Relaxed crystal structures

AgCu2SbSe4 (I-4), relaxed in r2SCAN:
{"group": "I-4", "cell": {"a": 5.775, "c": 11.592}, "sites": [["Ag", "2a", 0, 0, 0], ["Cu", "2b", 0, 0, 0.5], ["Cu", "2c", 0, 0.5, 0.25], ["Sb", "2d", 0, 0.5, 0.75], ["Se", "8g", 0.2471, 0.2194, 0.6246]]}

AgCu2PS4 (I-42m), relaxed in r2SCAN:
{"group": "I-42m", "cell": {"a": 5.503, "c": 9.731}, "sites": [["Ag", "2a", 0, 0, 0], ["Cu", "4d", 0, 0.5, 0.25], ["P", "2b", 0, 0, 0.5], ["S", "8i", 0.2139, 0.2139, 0.3722]]}

AgCu2PS4 (I-4), relaxed in r2SCAN:
{"group": "I-4", "cell": {"a": 5.267, "c": 10.705}, "sites": [["Ag", "2a", 0, 0, 0], ["Cu", "2b", 0, 0, 0.5], ["Cu", "2c", 0, 0.5, 0.25], ["P", "2d", 0, 0.5, 0.75], ["S", "8g", 0.212, 0.2526, 0.6391]]}
